Relaxed point defects in NaTlTe (Pnma)

Each is one defect in a periodic cell, named by the atoms that it adds and removes. Nearby atoms may have rearranged, and its site needn't be the most stable one. Unless it was free, the lattice is the bulk crystal's, which may come from another functional.

Na in place of one Te atom (Na17Te15Tl16, charge +1), relaxed in r2SCAN+rVV10:
48
Lattice="-7.9995 0 9.1449 -7.9995 0 -9.1449 -7.9995 -10.2488 0" pbc="T T T"
Na -14.815 -8.964 -8.404
Tl -12.133 -6.259 -7.328
Tl -8.136 -1.237 -6.381
Te -14 -3.855 -5.489
Te -13.935 -8.966 -5.427
Na -10.815 -3.809 -5.314
Na -13.208 -1.316 -3.856
Na -13.192 -6.381 -3.826
Te -10.036 -1.27 -3.77
Na -5.194 -1.298 -3.824
Te -9.981 -6.318 -3.735
Tl -7.835 -3.831 -2.858
Tl -15.907 -8.957 -2.783
Tl -15.871 -3.851 -2.849
Tl -19.856 -8.962 -1.934
Tl -11.897 -3.854 -1.783
Tl -11.928 -8.976 -1.722
Te -5.921 -6.452 -0.83
Te -14.054 -6.425 -0.838
Na -17.176 -6.297 -0.798
Na -9.155 -1.397 -0.826
Te -6.037 -1.264 -0.827
Te -13.931 -1.235 -0.803
Na -9.129 -6.412 -0.746
Na -6.833 -3.86 0.677
Na -14.864 -3.835 0.665
Na -14.652 -8.97 0.766
Te -9.995 -8.956 0.815
Te -9.987 -3.87 0.815
Te -18.006 -3.788 0.82
Na -18.589 -8.997 1.007
Tl -12.127 -6.375 1.766
Tl -4.099 -1.291 1.773
Tl -12.168 -1.468 1.881
Tl -16.215 -6.489 2.72
Tl -8.111 -6.46 2.755
Tl -8.141 -1.257 2.787
Te -13.978 -3.823 3.629
Te -14.039 -8.955 3.774
Na -10.872 -8.965 3.786
Na -10.787 -3.871 3.832
Na -18.902 -8.95 4.26
Na -13.188 -6.364 5.255
Te -10.017 -6.411 5.372
Te -9.993 -1.336 5.429
Tl -15.863 -8.958 6.409
Tl -11.869 -3.836 7.342
Na -9.124 -1.252 8.395

Na in place of one Te atom (Na17Te15Tl16, charge +3), relaxed in r2SCAN+rVV10:
48
Lattice="-7.9995 0 9.1449 -7.9995 0 -9.1449 -7.9995 -10.2488 0" pbc="T T T"
Na -15.388 -8.975 -8.355
Tl -12.112 -6.064 -7.173
Tl -8.092 -1.317 -6.381
Te -13.866 -8.969 -5.593
Te -14.002 -3.911 -5.518
Na -10.748 -3.753 -5.27
Na -13.159 -6.412 -3.818
Te -9.965 -6.289 -3.763
Na -5.12 -1.249 -3.823
Na -13.184 -1.477 -3.722
Te -9.973 -1.263 -3.712
Tl -15.742 -8.958 -2.898
Tl -15.885 -3.888 -2.821
Tl -7.845 -3.776 -2.823
Tl -19.848 -8.97 -2.396
Tl -11.955 -8.942 -1.949
Tl -11.884 -3.884 -1.735
Te -14.051 -6.47 -0.814
Na -9.176 -6.421 -0.783
Na -17.131 -6.32 -0.809
Na -9.075 -1.37 -0.785
Te -5.982 -1.256 -0.823
Te -5.959 -6.543 -0.704
Te -13.981 -1.158 -0.689
Na -6.807 -3.872 0.602
Na -14.81 -3.826 0.605
Na -20.487 -8.972 0.668
Te -10.342 -8.958 0.69
Te -9.919 -3.859 0.819
Te -17.94 -3.842 0.831
Na -13.865 -8.986 0.968
Tl -12.049 -6.242 1.776
Tl -4.049 -1.441 1.8
Tl -12.066 -1.615 1.933
Tl -8.111 -6.402 2.743
Tl -15.988 -6.333 2.842
Tl -8 -1.307 2.823
Te -13.933 -3.755 3.614
Na -10.67 -8.981 3.683
Na -10.694 -3.918 3.875
Te -13.83 -8.98 4.095
Na -18.789 -8.946 4.116
Te -9.981 -6.442 5.406
Na -13.181 -6.21 5.398
Te -9.93 -1.355 5.375
Tl -15.907 -8.965 6.491
Tl -11.873 -3.815 7.398
Na -9.214 -1.267 8.387

Na in place of one Te atom (Na17Te15Tl16, charge -1), relaxed in r2SCAN+rVV10:
48
Lattice="-7.9995 0 9.1449 -7.9995 0 -9.1449 -7.9995 -10.2488 0" pbc="T T T"
Na -14.762 -8.953 -8.379
Tl -12.126 -6.301 -7.248
Tl -8.075 -1.256 -6.454
Te -13.925 -3.907 -5.507
Te -14.02 -8.957 -5.347
Na -10.734 -3.838 -5.298
Na -13.21 -1.352 -3.89
Na -5.267 -1.317 -3.86
Na -13.2 -6.395 -3.801
Te -9.983 -6.404 -3.767
Te -9.996 -1.247 -3.817
Tl -15.804 -3.745 -2.825
Tl -7.831 -3.873 -2.745
Tl -15.956 -8.957 -2.635
Tl -19.788 -9.084 -2.019
Tl -11.888 -8.99 -1.806
Tl -11.872 -3.838 -1.84
Te -14.017 -6.364 -0.811
Na -9.167 -6.407 -0.769
Te -6.001 -6.377 -0.787
Na -17.139 -6.21 -0.843
Na -9.239 -1.39 -0.83
Te -13.95 -1.264 -0.821
Te -6.034 -1.291 -0.849
Na -6.874 -3.819 0.722
Na -14.512 -8.977 0.761
Te -9.975 -8.963 0.793
Te -10.034 -3.878 0.827
Te -17.988 -3.802 0.834
Na -14.811 -3.807 0.767
Na -18.302 -8.946 0.869
Tl -12.152 -6.387 1.841
Tl -12.123 -1.302 1.89
Tl -4.134 -1.309 1.87
Tl -16.154 -6.535 2.706
Tl -8.105 -6.409 2.731
Tl -8.314 -1.122 2.676
Te -14.01 -3.92 3.732
Te -13.96 -9.012 3.766
Na -10.797 -8.949 3.761
Na -10.809 -3.841 3.835
Na -18.911 -8.969 4.065
Na -13.184 -6.461 5.348
Te -10.006 -6.399 5.372
Te -10.017 -1.302 5.431
Tl -15.762 -9.001 6.425
Tl -11.881 -3.831 7.294
Na -9.161 -1.267 8.411

Na in place of one Te atom (Na17Te15Tl16, charge +2, atomic moments summing to 0.2 μB), relaxed in r2SCAN+rVV10:
48
Lattice="-7.9995 0 9.1449 -7.9995 0 -9.1449 -7.9995 -10.2488 0" pbc="T T T"
Na -15.313 -8.976 -8.359
Tl -12.053 -6.105 -7.194
Tl -8.087 -1.32 -6.372
Te -13.884 -8.965 -5.57
Te -13.995 -3.897 -5.482
Na -10.745 -3.785 -5.263
Na -13.157 -6.417 -3.831
Te -9.973 -6.344 -3.75
Na -5.148 -1.255 -3.838
Na -13.204 -1.424 -3.745
Te -9.977 -1.268 -3.711
Tl -15.754 -8.954 -2.853
Tl -15.901 -3.922 -2.785
Tl -7.855 -3.761 -2.784
Tl -19.779 -8.97 -2.319
Tl -11.921 -8.956 -1.991
Tl -11.884 -3.852 -1.748
Te -14.064 -6.426 -0.844
Na -9.152 -6.411 -0.766
Te -6.02 -1.276 -0.837
Na -17.203 -6.485 -0.678
Te -5.929 -6.542 -0.701
Na -9.163 -1.194 -0.681
Te -13.941 -1.147 -0.688
Na -6.794 -3.869 0.642
Na -14.814 -3.827 0.626
Na -20.302 -8.972 0.709
Te -10.297 -8.954 0.685
Te -17.941 -3.819 0.812
Te -9.925 -3.847 0.807
Na -13.998 -8.97 0.887
Tl -12.077 -6.25 1.759
Tl -4.065 -1.425 1.776
Tl -12.057 -1.595 1.953
Tl -16.054 -6.445 2.8
Tl -8.083 -6.399 2.761
Tl -8.014 -1.252 2.83
Te -13.965 -3.79 3.642
Na -10.699 -8.99 3.684
Na -18.727 -8.956 3.921
Na -10.709 -3.901 3.868
Te -13.872 -8.961 3.995
Te -9.979 -6.436 5.418
Na -13.194 -6.255 5.383
Te -9.963 -1.318 5.393
Tl -15.881 -8.957 6.463
Tl -11.868 -3.829 7.385
Na -9.177 -1.254 8.375

Tl in place of one Te atom (Na16Te15Tl17, charge +1), relaxed in r2SCAN+rVV10:
48
Lattice="-7.9995 0 9.1449 -7.9995 0 -9.1449 -7.9995 -10.2488 0" pbc="T T T"
Na -14.802 -8.965 -8.401
Tl -12.065 -6.299 -7.4
Tl -8.104 -1.231 -6.416
Te -13.837 -4.015 -5.599
Te -14.02 -8.996 -5.371
Na -10.697 -3.888 -5.302
Na -13.155 -6.428 -3.814
Na -13.181 -1.436 -3.849
Te -10.028 -1.286 -3.829
Na -5.196 -1.303 -3.823
Te -9.977 -6.379 -3.652
Tl -15.807 -3.824 -2.966
Tl -7.847 -3.816 -2.898
Tl -15.923 -8.938 -2.759
Tl -19.857 -8.907 -1.942
Tl -11.884 -8.994 -1.784
Tl -11.939 -3.881 -1.771
Na -9.222 -1.39 -0.883
Te -14.076 -6.43 -0.839
Te -6 -6.384 -0.809
Na -17.183 -6.31 -0.818
Te -13.999 -1.303 -0.794
Te -6.085 -1.235 -0.844
Na -9.154 -6.401 -0.68
Na -14.94 -3.881 0.678
Na -6.904 -3.777 0.698
Te -10.03 -8.97 0.812
Te -18.049 -3.854 0.794
Te -10.032 -3.821 0.827
Na -14.27 -8.959 0.859
Tl -18.179 -8.992 0.976
Tl -12.095 -6.292 1.776
Tl -4.115 -1.374 1.811
Tl -12.115 -1.347 1.788
Tl -8.108 -6.459 2.762
Tl -8.306 -0.888 2.791
Tl -16.154 -6.693 2.889
Te -13.919 -3.769 3.55
Na -10.83 -8.945 3.794
Na -10.769 -3.803 3.847
Te -13.99 -9.056 3.891
Na -18.919 -8.931 4.115
Na -13.203 -6.338 5.273
Te -10.023 -6.359 5.386
Te -9.997 -1.294 5.445
Tl -15.876 -8.973 6.491
Tl -11.928 -3.827 7.335
Na -9.167 -1.286 8.436

Tl in place of one Te atom (Na16Te15Tl17, charge +3), relaxed in r2SCAN+rVV10:
48
Lattice="-7.9995 0 9.1449 -7.9995 0 -9.1449 -7.9995 -10.2488 0" pbc="T T T"
Na -15.291 -8.963 -8.38
Tl -12.099 -6.006 -7.132
Tl -8.097 -1.314 -6.379
Te -13.865 -8.963 -5.605
Te -14.001 -3.859 -5.472
Na -10.733 -3.746 -5.231
Na -13.151 -6.411 -3.819
Te -9.971 -6.339 -3.776
Na -5.134 -1.24 -3.826
Na -13.194 -1.442 -3.732
Te -9.953 -1.271 -3.67
Tl -15.727 -8.964 -2.898
Tl -15.918 -3.974 -2.793
Tl -7.813 -3.787 -2.789
Tl -19.84 -8.98 -2.461
Tl -11.931 -8.96 -1.976
Tl -11.863 -3.884 -1.742
Te -14.099 -6.461 -0.842
Na -9.177 -6.413 -0.79
Te -6.01 -1.286 -0.822
Te -5.931 -6.551 -0.691
Na -17.218 -6.393 -0.74
Na -9.136 -1.295 -0.698
Te -13.886 -1.108 -0.668
Na -14.778 -3.817 0.618
Tl -20.077 -8.947 0.686
Te -10.288 -8.947 0.663
Na -6.802 -3.868 0.658
Te -9.923 -3.874 0.826
Te -17.918 -3.814 0.836
Na -13.922 -8.99 0.914
Tl -12.075 -6.266 1.749
Tl -4.044 -1.424 1.781
Tl -12.035 -1.655 1.997
Tl -8.099 -6.4 2.736
Tl -16.002 -6.336 2.815
Tl -7.998 -1.29 2.853
Na -10.668 -9.019 3.648
Te -13.972 -3.761 3.657
Na -10.701 -3.931 3.897
Na -18.762 -8.971 3.98
Te -13.853 -8.97 4.009
Te -9.964 -6.477 5.397
Na -13.178 -6.238 5.372
Te -9.953 -1.342 5.397
Tl -15.909 -8.946 6.447
Tl -11.86 -3.777 7.401
Na -9.137 -1.253 8.374

Tl in place of one Te atom (Na16Te15Tl17, charge -1, atomic moments summing to 0.7 μB), relaxed in r2SCAN+rVV10:
48
Lattice="-7.9995 0 9.1449 -7.9995 0 -9.1449 -7.9995 -10.2488 0" pbc="T T T"
Na -14.858 -8.962 -8.362
Tl -11.987 -6.637 -7.57
Tl -8.056 -1.332 -6.372
Na -10.865 -3.928 -5.369
Te -13.986 -3.786 -5.365
Te -14.054 -8.951 -5.347
Na -13.227 -6.369 -3.854
Na -5.223 -1.292 -3.875
Te -10.005 -1.316 -3.825
Na -13.162 -1.217 -3.792
Te -10.06 -6.413 -3.708
Tl -7.914 -3.922 -2.78
Tl -15.893 -3.743 -2.796
Tl -16.002 -8.979 -2.716
Tl -11.906 -8.974 -1.801
Tl -11.904 -3.842 -1.808
Tl -19.909 -9.029 -1.692
Te -13.982 -6.356 -0.818
Te -6.099 -6.396 -0.838
Na -17.11 -6.334 -0.814
Na -9.183 -1.375 -0.83
Te -14.092 -1.292 -0.816
Te -6.024 -1.313 -0.845
Na -9.251 -6.398 -0.716
Na -14.705 -8.961 0.671
Tl -17.932 -8.975 0.833
Te -10.014 -8.956 0.841
Te -17.995 -3.86 0.808
Na -14.806 -3.847 0.827
Te -10.017 -3.825 0.841
Na -6.821 -3.838 0.8
Tl -12.031 -1.059 1.614
Tl -12.127 -6.381 1.842
Tl -4.129 -1.307 1.829
Tl -16.182 -6.627 2.741
Tl -8.236 -1.045 2.717
Tl -8.077 -6.342 2.784
Te -13.967 -9.001 3.676
Te -14.013 -3.901 3.823
Na -10.877 -3.771 3.805
Na -10.808 -8.959 3.871
Na -18.913 -8.939 3.927
Na -13.145 -6.502 5.337
Te -9.993 -6.354 5.361
Te -10.051 -1.246 5.428
Tl -15.82 -8.945 6.356
Tl -11.912 -3.86 7.33
Na -9.238 -1.267 8.43

Tl in place of one Te atom (Na16Te15Tl17, charge -3), relaxed in r2SCAN+rVV10:
48
Lattice="-7.9995 0 9.1449 -7.9995 0 -9.1449 -7.9995 -10.2488 0" pbc="T T T"
Na -14.704 -8.976 -8.377
Tl -12.026 -6.664 -7.542
Tl -7.971 -1.34 -6.391
Na -10.831 -3.984 -5.385
Te -14.062 -8.967 -5.294
Te -13.941 -3.78 -5.256
Na -13.185 -6.407 -3.862
Te -9.976 -1.33 -3.878
Na -5.237 -1.326 -3.905
Na -13.122 -1.143 -3.809
Te -10.039 -6.457 -3.695
Tl -7.93 -3.945 -2.721
Tl -15.873 -3.735 -2.744
Tl -16.075 -8.997 -2.621
Tl -11.879 -9.001 -1.79
Tl -11.863 -3.849 -1.846
Tl -19.822 -8.942 -1.562
Te -6.201 -6.343 -0.878
Te -14.097 -1.336 -0.909
Na -17.182 -6.352 -0.802
Te -13.964 -6.323 -0.829
Na -9.232 -1.317 -0.807
Te -5.971 -1.342 -0.85
Na -9.29 -6.411 -0.686
Na -14.806 -8.969 0.587
Tl -17.975 -8.938 0.811
Te -17.935 -3.792 0.821
Te -9.98 -3.84 0.839
Te -9.937 -8.989 0.868
Na -14.733 -3.815 0.87
Na -6.798 -3.82 0.886
Tl -12.024 -0.974 1.656
Tl -12.134 -6.398 1.872
Tl -4.11 -1.305 1.856
Tl -16.282 -6.695 2.596
Tl -8.332 -0.989 2.603
Tl -7.962 -6.344 2.779
Te -13.921 -8.958 3.591
Na -18.88 -8.962 3.846
Na -10.908 -3.728 3.764
Na -10.77 -8.958 3.898
Te -14.023 -3.986 3.903
Te -9.969 -6.332 5.299
Na -13.113 -6.56 5.379
Te -10.082 -1.248 5.424
Tl -15.711 -8.938 6.338
Tl -11.896 -3.862 7.34
Na -9.2 -1.259 8.394

Tl in place of one Te atom (Na16Te15Tl17, charge +2, atomic moments summing to 0.3 μB), relaxed in r2SCAN+rVV10:
48
Lattice="-7.9995 0 9.1449 -7.9995 0 -9.1449 -7.9995 -10.2488 0" pbc="T T T"
Na -15.209 -8.965 -8.385
Tl -12.061 -6.012 -7.155
Tl -8.086 -1.304 -6.357
Te -13.897 -8.981 -5.513
Te -13.971 -3.885 -5.495
Na -10.705 -3.754 -5.245
Na -13.152 -6.414 -3.818
Te -9.977 -6.352 -3.77
Na -13.178 -1.449 -3.776
Na -5.139 -1.267 -3.824
Te -9.956 -1.265 -3.681
Tl -15.753 -8.962 -2.791
Tl -15.911 -3.974 -2.79
Tl -7.813 -3.827 -2.78
Tl -19.795 -9.014 -2.388
Tl -11.905 -8.959 -1.98
Tl -11.877 -3.86 -1.747
Te -14.065 -6.416 -0.838
Na -9.166 -6.408 -0.777
Te -6.005 -1.281 -0.835
Na -17.223 -6.523 -0.662
Te -5.952 -6.473 -0.737
Te -13.918 -1.171 -0.729
Na -9.159 -1.191 -0.65
Na -14.809 -3.832 0.649
Te -10.227 -8.951 0.683
Tl -20.062 -8.902 0.743
Na -6.819 -3.839 0.662
Te -9.93 -3.857 0.809
Te -17.933 -3.828 0.811
Na -14.059 -8.971 0.873
Tl -12.076 -6.273 1.759
Tl -4.058 -1.408 1.769
Tl -12.069 -1.622 1.966
Tl -16.025 -6.467 2.802
Tl -8.088 -6.408 2.756
Tl -7.99 -1.2 2.827
Na -10.676 -8.998 3.668
Te -13.97 -3.787 3.652
Na -18.71 -8.965 3.878
Na -10.703 -3.899 3.869
Te -13.857 -8.981 3.981
Te -9.983 -6.445 5.41
Na -13.174 -6.264 5.359
Te -9.955 -1.304 5.383
Tl -15.891 -8.949 6.447
Tl -11.862 -3.805 7.377
Na -9.16 -1.264 8.372

Tl in place of one Te atom (Na16Te15Tl17, charge -2, atomic moments summing to 0.4 μB), relaxed in r2SCAN+rVV10:
48
Lattice="-7.9995 0 9.1449 -7.9995 0 -9.1449 -7.9995 -10.2488 0" pbc="T T T"
Na -14.774 -8.966 -8.385
Tl -12.064 -6.606 -7.468
Tl -7.999 -1.342 -6.393
Na -10.823 -3.952 -5.371
Te -14.065 -9.01 -5.327
Te -13.96 -3.793 -5.32
Na -13.198 -6.411 -3.866
Te -9.969 -1.322 -3.863
Na -5.225 -1.337 -3.873
Na -13.118 -1.184 -3.832
Te -10.041 -6.45 -3.7
Tl -15.875 -3.734 -2.774
Tl -16.037 -8.965 -2.659
Tl -7.916 -3.938 -2.747
Tl -11.887 -9.003 -1.793
Tl -11.86 -3.846 -1.83
Tl -19.895 -8.965 -1.596
Te -14.063 -1.31 -0.884
Te -6.153 -6.353 -0.834
Na -17.132 -6.335 -0.793
Te -13.962 -6.335 -0.824
Na -9.195 -1.329 -0.823
Te -5.986 -1.34 -0.848
Na -9.268 -6.409 -0.692
Na -14.773 -8.968 0.603
Tl -17.949 -8.953 0.806
Te -9.962 -8.988 0.849
Te -17.952 -3.845 0.814
Na -14.749 -3.822 0.84
Te -9.989 -3.83 0.842
Na -6.816 -3.807 0.843
Tl -12.024 -0.927 1.626
Tl -4.109 -1.31 1.839
Tl -12.12 -6.394 1.857
Tl -16.239 -6.669 2.682
Tl -8.254 -1.031 2.655
Tl -8.03 -6.341 2.778
Te -13.931 -8.982 3.61
Te -14.01 -3.955 3.847
Na -10.884 -3.74 3.779
Na -18.909 -8.953 3.874
Na -10.772 -8.957 3.89
Te -9.985 -6.339 5.348
Na -13.14 -6.54 5.373
Te -10.05 -1.236 5.421
Tl -15.755 -8.951 6.336
Tl -11.898 -3.87 7.344
Na -9.195 -1.286 8.418

Tl in place of one Na atom (Na15Te16Tl17, charge +2), relaxed in r2SCAN+rVV10:
48
Lattice="-7.9995 0 9.1449 -7.9995 0 -9.1449 -7.9995 -10.2488 0" pbc="T T T"
Tl -14.768 -8.98 -8.441
Tl -11.995 -6.356 -7.305
Tl -8.19 -1.436 -6.361
Te -14.046 -8.98 -5.535
Te -13.992 -3.805 -5.414
Na -10.843 -3.809 -5.292
Na -13.215 -6.38 -3.875
Na -5.233 -1.334 -3.867
Na -13.158 -1.245 -3.831
Te -10.075 -6.359 -3.704
Te -9.987 -1.271 -3.688
Tl -15.868 -8.968 -2.796
Tl -15.879 -3.833 -2.807
Tl -7.894 -3.791 -2.816
Tl -19.776 -8.959 -1.842
Tl -11.895 -8.993 -1.811
Tl -11.939 -3.864 -1.76
Te -13.979 -6.44 -0.839
Na -9.204 -6.358 -0.764
Te -5.984 -1.308 -0.825
Te -14.066 -1.21 -0.77
Te -6.021 -6.492 -0.735
Na -17.122 -6.387 -0.668
Na -9.136 -1.273 -0.705
Na -14.833 -8.994 0.74
Na -14.851 -3.883 0.724
Na -6.858 -3.838 0.75
Te -17.994 -8.962 0.801
Te -9.807 -8.944 0.825
Te -18.019 -3.825 0.804
Te -10.034 -3.82 0.785
Tl -12.145 -6.377 1.789
Tl -12.023 -1.308 1.83
Tl -4.147 -1.326 1.792
Tl -16.109 -6.433 2.829
Tl -8.155 -6.295 2.829
Tl -8.114 -1.28 2.801
Te -13.987 -8.959 3.734
Te -13.979 -3.905 3.699
Na -10.802 -8.962 3.826
Na -18.813 -8.941 3.819
Na -10.821 -3.901 3.828
Na -13.162 -6.423 5.33
Te -10.081 -1.318 5.378
Te -9.968 -6.417 5.504
Tl -15.952 -8.941 6.265
Tl -11.886 -3.846 7.352
Na -9.241 -1.295 8.357

Tl in place of one Na atom (Na31Te32Tl33, charge +1, atomic moments summing to 0.6 μB), relaxed in r2SCAN+rVV10:
96
Lattice="7.9995 -10.2488 9.1449 -7.9995 -10.2488 9.1449 7.9995 -10.2488 -9.1449" pbc="T T T"
Tl 7.884 -11.606 -6.327
Te 10.019 -14.095 -5.411
Na 5.177 -14.111 -5.31
Na 5.177 -8.969 -5.305
Te 5.987 -11.545 -3.716
Tl 8.125 -14.1 -2.778
Tl 4.105 -14.05 -1.777
Tl 4.091 -8.972 -1.761
Te 2.017 -16.577 -0.868
Te 9.996 -16.657 -0.827
Te 1.987 -11.523 -0.836
Te 1.984 -6.426 -0.841
Na 6.833 -16.657 -0.728
Na 6.831 -11.532 -0.716
Tl 1.277 -19.219 0.714
Na 9.158 -19.221 0.741
Na 9.171 -14.1 0.746
Na 1.182 -8.978 0.746
Na 1.168 -3.894 0.747
Te 5.98 -19.215 0.831
Te 14.078 -19.211 0.84
Na 1.173 -14.054 0.761
Te 5.988 -14.105 0.836
Te 6.02 -8.962 0.835
Tl 3.924 -21.826 1.791
Tl 11.867 -21.812 1.797
Tl 3.935 -16.613 1.8
Tl 11.876 -16.612 1.8
Tl 3.897 -11.512 1.779
Tl 3.889 -6.411 1.773
Tl 7.9 -21.778 2.802
Tl 7.906 -16.666 2.802
Tl -0.115 -16.583 2.829
Tl -0.108 -11.517 2.812
Tl 7.91 -11.527 2.79
Tl -0.11 -6.427 2.809
Te 10.021 -24.313 3.725
Te 10.017 -19.217 3.727
Te 2.023 -14.088 3.745
Te 10.019 -14.113 3.727
Te 2.019 -8.962 3.75
Na 5.18 -24.362 3.846
Te 1.994 -19.219 3.809
Na 5.182 -19.229 3.833
Na -2.823 -14.071 3.846
Na 5.185 -14.069 3.85
Na -2.808 -8.964 3.814
Na 5.173 -8.955 3.819
Na 2.826 -21.814 5.349
Na 10.817 -21.761 5.315
Na 10.817 -16.672 5.311
Na 2.832 -16.631 5.337
Na 2.824 -11.535 5.318
Na 2.82 -6.392 5.317
Te 5.984 -21.793 5.405
Te 5.986 -16.656 5.397
Te -2.013 -16.642 5.428
Te -2.019 -11.514 5.429
Te 5.997 -11.508 5.401
Te -2.019 -6.419 5.432
Tl 8.107 -24.307 6.328
Tl 8.102 -19.215 6.345
Tl 8.095 -14.112 6.323
Tl 0.063 -19.217 6.396
Tl 0.124 -14.078 6.371
Tl 0.116 -8.962 6.354
Tl -3.841 -8.968 7.311
Tl 4.095 -8.961 7.342
Tl 4.111 -24.35 7.388
Tl 4.095 -19.224 7.368
Tl -3.899 -14.131 7.365
Tl 4.098 -14.094 7.375
Te 1.992 -21.781 8.334
Te 1.988 -16.656 8.326
Te -5.989 -11.61 8.271
Te 1.996 -11.534 8.314
Na 6.828 -26.874 8.403
Na 6.825 -21.775 8.403
Na 6.821 -16.653 8.395
Na -1.175 -16.634 8.429
Na -1.163 -11.517 8.412
Na 6.812 -11.545 8.394
Na 1.18 -19.216 9.898
Na 1.169 -14.093 9.893
Te 6.021 -24.334 9.998
Te 6.015 -19.215 9.967
Te -2.012 -14.068 9.98
Te 6.012 -14.094 9.985
Tl 3.909 -21.768 10.918
Tl 3.905 -16.66 10.916
Tl -0.099 -16.65 11.944
Te 2.016 -19.205 12.876
Na 2.84 -21.778 14.402
Na 2.841 -16.643 14.409
Te -2.006 -16.662 14.561
Tl 0.078 -19.209 15.445

One Na vacancy (Na31Te32Tl32, charge -1), relaxed in r2SCAN+rVV10:
95
Lattice="7.9995 -10.2488 9.1449 -7.9995 -10.2488 9.1449 7.9995 -10.2488 -9.1449" pbc="T T T"
Tl 7.974 -11.283 -6.5
Te 10.003 -14.083 -5.41
Na 5.208 -14.069 -5.331
Na 5.152 -8.966 -5.307
Te 6.018 -11.502 -3.788
Tl 8.084 -14.069 -2.819
Tl 4.084 -14.115 -1.784
Tl 4.124 -8.968 -1.8
Te 1.983 -16.608 -0.883
Te 9.963 -16.657 -0.841
Te 1.994 -11.531 -0.829
Na 6.798 -11.538 -0.754
Te 1.991 -6.407 -0.829
Na 6.795 -16.649 -0.749
Na 9.152 -14.102 0.748
Na 1.181 -8.973 0.747
Te 6.021 -19.212 0.845
Na 9.192 -19.22 0.751
Te 13.945 -19.209 0.844
Na 1.166 -14.099 0.753
Te 6 -8.964 0.84
Na 1.166 -3.841 0.757
Te 5.993 -14.102 0.852
Tl 11.894 -21.756 1.772
Tl 3.789 -21.677 1.752
Tl 3.791 -16.749 1.75
Tl 11.895 -16.669 1.773
Tl 3.895 -11.543 1.793
Tl 3.894 -6.384 1.791
Tl -0.024 -16.907 2.641
Tl 7.863 -21.784 2.801
Tl 7.864 -16.654 2.8
Tl -0.099 -11.544 2.79
Tl 7.878 -11.543 2.816
Tl -0.098 -6.401 2.788
Te 10.015 -24.339 3.74
Te 2.004 -14.094 3.735
Te 10.014 -14.087 3.743
Te 2.019 -8.965 3.744
Na 5.152 -24.323 3.838
Te 2.027 -19.216 3.79
Na 5.173 -19.215 3.844
Te 9.993 -19.214 3.761
Na -2.793 -14.115 3.815
Na 5.153 -14.111 3.84
Na -2.838 -8.968 3.842
Na 5.2 -8.965 3.862
Na 2.799 -21.791 5.327
Na 10.849 -21.782 5.323
Na 2.796 -16.64 5.327
Na 10.849 -16.646 5.323
Na 2.825 -11.543 5.305
Na 2.823 -6.388 5.304
Te 5.967 -21.768 5.417
Te -1.981 -16.683 5.356
Te 5.965 -16.666 5.419
Te -2.009 -11.533 5.39
Te 5.977 -11.541 5.435
Te -2.008 -6.404 5.39
Tl 0.082 -14.106 6.325
Tl 8.112 -24.371 6.37
Tl 0.104 -19.213 6.368
Tl 8.092 -19.209 6.369
Tl 8.111 -14.055 6.373
Tl 0.094 -8.962 6.352
Tl 4.101 -24.355 7.359
Tl 4.082 -19.219 7.355
Tl -3.916 -14.072 7.362
Tl 4.098 -14.081 7.357
Tl 4.085 -8.967 7.364
Tl -4.02 -8.969 7.461
Te 1.98 -21.789 8.334
Te 1.981 -16.65 8.335
Te -6.016 -11.579 8.264
Te 1.964 -11.529 8.303
Na 6.855 -26.942 8.436
Na 6.83 -21.775 8.404
Na -1.201 -16.642 8.389
Na 6.824 -16.641 8.408
Na -1.205 -11.524 8.395
Na 6.855 -11.474 8.44
Na 1.168 -19.218 9.902
Na 1.153 -14.085 9.892
Te 6.005 -24.344 9.954
Te 6.015 -19.211 9.985
Te -2.004 -14.075 9.995
Te 6.004 -14.075 9.953
Tl 3.901 -21.787 10.933
Tl 3.901 -16.637 10.933
Tl -0.122 -16.646 11.959
Te 1.994 -19.214 12.912
Na 2.838 -21.782 14.438
Na 2.838 -16.647 14.436
Te -2.022 -16.641 14.578
Tl 0.178 -19.212 15.648
